Relaxed structures from a DFT study of CH3CH2CH2CH3 adsorbed on Co(0001)

They can include metastable forms and reference structures, such as a clean host or a free molecule. Learned potentials proposed many of the starting structures, and made any amorphous part.

A slab (C4Co64H10, net moment 103.9 μB), relaxed in rev-vdW-DF2 with the first 32 atoms held:
78
Lattice="9.913 0 0 -4.9565 8.5849 0 0 0 25" pbc="T T F"
Co 0 1.431 6
Co 2.478 1.431 6
Co 4.957 1.431 6
Co 7.435 1.431 6
Co -1.239 3.577 6
Co 1.239 3.577 6
Co 3.717 3.577 6
Co 6.196 3.577 6
Co -2.478 5.723 6
Co 0 5.723 6
Co 2.478 5.723 6
Co 4.957 5.723 6
Co -3.717 7.87 6
Co -1.239 7.87 6
Co 1.239 7.87 6
Co 3.717 7.87 6
Co 1.239 0.715 8.001
Co 3.717 0.715 8.001
Co 6.196 0.715 8.001
Co 8.674 0.715 8.001
Co 0 2.862 8.001
Co 2.478 2.862 8.001
Co 4.957 2.862 8.001
Co 7.435 2.862 8.001
Co -1.239 5.008 8.001
Co 1.239 5.008 8.001
Co 3.717 5.008 8.001
Co 6.196 5.008 8.001
Co -2.478 7.154 8.001
Co 0 7.154 8.001
Co 2.478 7.154 8.001
Co 4.957 7.154 8.001
Co 0.01 1.425 10.041
Co 2.489 1.424 10.041
Co 4.967 1.423 10.043
Co 7.444 1.424 10.042
Co -1.228 3.571 10.041
Co 1.249 3.57 10.04
Co 3.727 3.571 10.039
Co 6.206 3.571 10.04
Co -2.468 5.717 10.04
Co 0.01 5.718 10.041
Co 2.489 5.717 10.039
Co 4.967 5.717 10.04
Co -3.707 7.864 10.04
Co -1.228 7.864 10.044
Co 1.249 7.863 10.046
Co 3.728 7.863 10.041
Co 1.243 0.711 11.982
Co 3.719 0.714 11.985
Co 6.207 0.716 11.986
Co 8.684 0.713 11.981
Co 0.007 2.857 11.984
Co 2.484 2.86 11.98
Co 4.964 2.862 11.978
Co 7.443 2.86 11.983
Co -1.234 5 11.982
Co 1.247 4.998 11.976
Co 3.727 5.001 11.98
Co 6.203 5.003 11.984
Co -2.475 7.147 11.981
Co 0.004 7.145 11.988
Co 2.492 7.147 11.983
Co 4.967 7.149 11.982
H 0.032 7.096 14.431
H 3.582 0.677 14.528
H 6.125 0.718 14.507
H 2.572 7.131 14.58
H 1.883 5.677 15.338
C 5.557 0.357 15.394
C 4.175 0.998 15.408
H 4.228 2.096 15.383
C 1.937 6.773 15.413
C 0.558 7.418 15.361
H -0.07 7.044 16.189
H 3.604 0.7 16.302
H 6.14 0.693 16.27
H 2.461 7.029 16.348

A slab (C4Co64H10, net moment 103.9 μB), relaxed in rev-vdW-DF2 with the first 32 atoms held:
78
Lattice="9.913 0 0 -4.9565 8.5849 0 0 0 25" pbc="T T F"
Co 0 1.431 6
Co 2.478 1.431 6
Co 4.957 1.431 6
Co 7.435 1.431 6
Co -1.239 3.577 6
Co 1.239 3.577 6
Co 3.717 3.577 6
Co 6.196 3.577 6
Co -2.478 5.723 6
Co 0 5.723 6
Co 2.478 5.723 6
Co 4.957 5.723 6
Co -3.717 7.87 6
Co -1.239 7.87 6
Co 1.239 7.87 6
Co 3.717 7.87 6
Co 1.239 0.715 8.001
Co 3.717 0.715 8.001
Co 6.196 0.715 8.001
Co 8.674 0.715 8.001
Co 0 2.862 8.001
Co 2.478 2.862 8.001
Co 4.957 2.862 8.001
Co 7.435 2.862 8.001
Co -1.239 5.008 8.001
Co 1.239 5.008 8.001
Co 3.717 5.008 8.001
Co 6.196 5.008 8.001
Co -2.478 7.154 8.001
Co 0 7.154 8.001
Co 2.478 7.154 8.001
Co 4.957 7.154 8.001
Co 0.01 1.425 10.039
Co 2.489 1.425 10.04
Co 4.967 1.425 10.04
Co 7.445 1.426 10.041
Co -1.23 3.571 10.046
Co 1.249 3.571 10.041
Co 3.728 3.571 10.04
Co 6.207 3.571 10.044
Co -2.468 5.716 10.043
Co 0.01 5.717 10.042
Co 2.489 5.717 10.041
Co 4.967 5.717 10.041
Co -3.708 7.863 10.039
Co -1.228 7.864 10.04
Co 1.25 7.863 10.041
Co 3.727 7.863 10.04
Co 1.248 0.709 11.98
Co 3.725 0.711 11.984
Co 6.201 0.708 11.982
Co 8.682 0.706 11.976
Co 0.013 2.855 11.983
Co 2.488 2.857 11.982
Co 4.96 2.855 11.98
Co 7.439 2.853 11.989
Co -1.228 5.009 11.986
Co 1.249 5.005 11.981
Co 3.722 5.003 11.982
Co 6.197 5.006 11.985
Co 2.485 7.149 11.984
Co -2.47 7.155 11.978
Co 0.008 7.152 11.983
Co 4.962 7.152 11.98
H 7.464 2.816 14.424
H -1.31 5.019 14.513
H 6.059 4.984 14.527
H 0.091 2.846 14.584
H -0.604 1.39 15.333
C -0.549 2.486 15.413
C 7.986 3.132 15.357
C -1.882 4.657 15.397
C 6.65 5.299 15.409
H -3.208 6.398 15.389
H 7.355 2.756 16.182
H -1.301 4.988 16.276
H 6.076 4.999 16.301
H -0.028 2.736 16.352

A slab (C4Co64H10, net moment 103.9 μB), relaxed in rev-vdW-DF2 with the first 32 atoms held:
78
Lattice="9.913 0 0 -4.9565 8.5849 0 0 0 25" pbc="T T F"
Co 0 1.431 6
Co 2.478 1.431 6
Co 4.957 1.431 6
Co 7.435 1.431 6
Co -1.239 3.577 6
Co 1.239 3.577 6
Co 3.717 3.577 6
Co 6.196 3.577 6
Co -2.478 5.723 6
Co 0 5.723 6
Co 2.478 5.723 6
Co 4.957 5.723 6
Co -3.717 7.87 6
Co -1.239 7.87 6
Co 1.239 7.87 6
Co 3.717 7.87 6
Co 1.239 0.715 8.001
Co 3.717 0.715 8.001
Co 6.196 0.715 8.001
Co 8.674 0.715 8.001
Co 0 2.862 8.001
Co 2.478 2.862 8.001
Co 4.957 2.862 8.001
Co 7.435 2.862 8.001
Co -1.239 5.008 8.001
Co 1.239 5.008 8.001
Co 3.717 5.008 8.001
Co 6.196 5.008 8.001
Co -2.478 7.154 8.001
Co 0 7.154 8.001
Co 2.478 7.154 8.001
Co 4.957 7.154 8.001
Co 0.01 1.425 10.041
Co 2.489 1.424 10.041
Co 4.967 1.423 10.043
Co 7.444 1.424 10.042
Co -1.229 3.57 10.041
Co 1.249 3.57 10.04
Co 3.727 3.57 10.039
Co 6.206 3.571 10.04
Co -2.468 5.717 10.04
Co 0.01 5.718 10.041
Co 2.489 5.717 10.039
Co 4.967 5.717 10.04
Co -3.707 7.863 10.04
Co -1.228 7.863 10.044
Co 1.248 7.863 10.046
Co 3.727 7.863 10.041
Co 1.243 0.71 11.981
Co 3.719 0.714 11.985
Co 6.207 0.716 11.985
Co 8.684 0.712 11.982
Co 0.007 2.856 11.984
Co 2.484 2.86 11.98
Co 4.964 2.862 11.978
Co 7.443 2.859 11.983
Co -1.234 5 11.982
Co 1.247 4.997 11.976
Co 3.726 5.001 11.98
Co 6.203 5.003 11.984
Co -2.476 7.147 11.98
Co 0.004 7.144 11.989
Co 2.491 7.147 11.983
Co 4.966 7.149 11.982
H 0.015 7.086 14.399
H 3.566 0.665 14.505
H 6.109 0.704 14.527
H 2.553 7.115 14.59
H 1.849 5.65 15.312
C 0.527 7.393 15.342
C 5.526 0.331 15.398
C 4.144 0.972 15.399
H 4.197 2.071 15.392
C 1.903 6.745 15.407
H -0.116 7.006 16.154
H 3.558 0.661 16.279
H 6.094 0.653 16.289
H 2.412 6.983 16.355

A slab (C4Co64H10, net moment 103.9 μB), relaxed in rev-vdW-DF2 with the first 32 atoms held:
78
Lattice="9.913 0 0 -4.9565 8.5849 0 0 0 25" pbc="T T F"
Co 0 1.431 6
Co 2.478 1.431 6
Co 4.957 1.431 6
Co 7.435 1.431 6
Co -1.239 3.577 6
Co 1.239 3.577 6
Co 3.717 3.577 6
Co 6.196 3.577 6
Co -2.478 5.723 6
Co 0 5.723 6
Co 2.478 5.723 6
Co 4.957 5.723 6
Co -3.717 7.87 6
Co -1.239 7.87 6
Co 1.239 7.87 6
Co 3.717 7.87 6
Co 1.239 0.715 8.001
Co 3.717 0.715 8.001
Co 6.196 0.715 8.001
Co 8.674 0.715 8.001
Co 0 2.862 8.001
Co 2.478 2.862 8.001
Co 4.957 2.862 8.001
Co 7.435 2.862 8.001
Co -1.239 5.008 8.001
Co 1.239 5.008 8.001
Co 3.717 5.008 8.001
Co 6.196 5.008 8.001
Co -2.478 7.154 8.001
Co 0 7.154 8.001
Co 2.478 7.154 8.001
Co 4.957 7.154 8.001
Co 0.01 1.424 10.041
Co 2.488 1.424 10.04
Co 4.967 1.424 10.039
Co 7.446 1.423 10.04
Co -1.228 3.572 10.041
Co 1.25 3.57 10.04
Co 3.727 3.571 10.04
Co 6.206 3.571 10.039
Co -2.467 5.716 10.046
Co 0.01 5.717 10.044
Co 2.489 5.717 10.04
Co 4.968 5.717 10.041
Co -3.706 7.863 10.042
Co -1.229 7.862 10.043
Co 1.25 7.862 10.041
Co 3.728 7.863 10.041
Co 1.246 0.713 11.983
Co 3.724 0.715 11.978
Co 6.205 0.713 11.98
Co 8.682 0.71 11.984
Co 0.01 2.853 11.982
Co 2.486 2.857 11.984
Co 4.962 2.855 11.98
Co 7.442 2.851 11.976
Co -1.228 4.998 11.989
Co 1.251 5.001 11.98
Co 3.723 5.003 11.982
Co 6.197 5.001 11.983
Co 2.489 7.149 11.981
Co -2.475 7.154 11.986
Co 0.013 7.152 11.985
Co 4.962 7.151 11.982
H -1.235 4.932 14.398
H -2.399 7.119 14.536
H 0.144 7.117 14.514
H 6.141 4.925 14.6
H 6.868 3.468 15.313
C -1.747 5.229 15.344
C 6.799 4.562 15.412
C -1.811 6.751 15.406
C -0.438 7.412 15.41
H -0.507 8.51 15.407
H -1.095 4.848 16.152
H -2.383 7.062 16.299
H 0.153 7.105 16.288
H 6.291 4.789 16.363

A slab (C4Co64H10, net moment 103.9 μB), relaxed in rev-vdW-DF2 with the first 32 atoms held:
78
Lattice="9.913 0 0 -4.9565 8.5849 0 0 0 25" pbc="T T F"
Co 0 1.431 6
Co 2.478 1.431 6
Co 4.957 1.431 6
Co 7.435 1.431 6
Co -1.239 3.577 6
Co 1.239 3.577 6
Co 3.717 3.577 6
Co 6.196 3.577 6
Co -2.478 5.723 6
Co 0 5.723 6
Co 2.478 5.723 6
Co 4.957 5.723 6
Co -3.717 7.87 6
Co -1.239 7.87 6
Co 1.239 7.87 6
Co 3.717 7.87 6
Co 1.239 0.715 8.001
Co 3.717 0.715 8.001
Co 6.196 0.715 8.001
Co 8.674 0.715 8.001
Co 0 2.862 8.001
Co 2.478 2.862 8.001
Co 4.957 2.862 8.001
Co 7.435 2.862 8.001
Co -1.239 5.008 8.001
Co 1.239 5.008 8.001
Co 3.717 5.008 8.001
Co 6.196 5.008 8.001
Co -2.478 7.154 8.001
Co 0 7.154 8.001
Co 2.478 7.154 8.001
Co 4.957 7.154 8.001
Co 0.011 1.424 10.041
Co 2.488 1.424 10.04
Co 4.967 1.425 10.04
Co 7.445 1.425 10.04
Co -1.23 3.571 10.039
Co 1.249 3.574 10.044
Co 3.728 3.57 10.038
Co 6.206 3.571 10.041
Co -2.468 5.718 10.04
Co 0.013 5.717 10.047
Co 2.486 5.715 10.044
Co 4.967 5.718 10.04
Co -3.707 7.864 10.042
Co -1.229 7.862 10.042
Co 1.248 7.864 10.04
Co 3.728 7.863 10.04
Co 1.246 0.711 11.984
Co 3.723 0.714 11.981
Co 6.205 0.715 11.98
Co 8.681 0.711 11.984
Co 0.003 2.851 11.976
Co 2.49 2.851 11.976
Co 4.965 2.857 11.984
Co 7.441 2.857 11.984
Co -1.242 5 11.975
Co 1.247 5.002 12.003
Co 3.733 5.003 11.977
Co 6.203 5.003 11.985
Co -2.474 7.149 11.981
Co 0.004 7.157 11.987
Co 2.492 7.157 11.974
Co 4.964 7.15 11.984
H 1.249 5.088 14.065
H -0.015 7.311 14.437
C 1.252 4.926 15.179
H 1.216 3.831 15.306
H 3.424 4.948 15.3
H -0.893 5.062 15.262
H 2.684 6.548 15.493
C -0.122 7.063 15.513
C 2.56 5.481 15.728
C -0.025 5.557 15.733
H -1.097 7.457 15.835
H 0.663 7.618 16.048
H -0.093 5.334 16.814
H 2.603 5.368 16.824
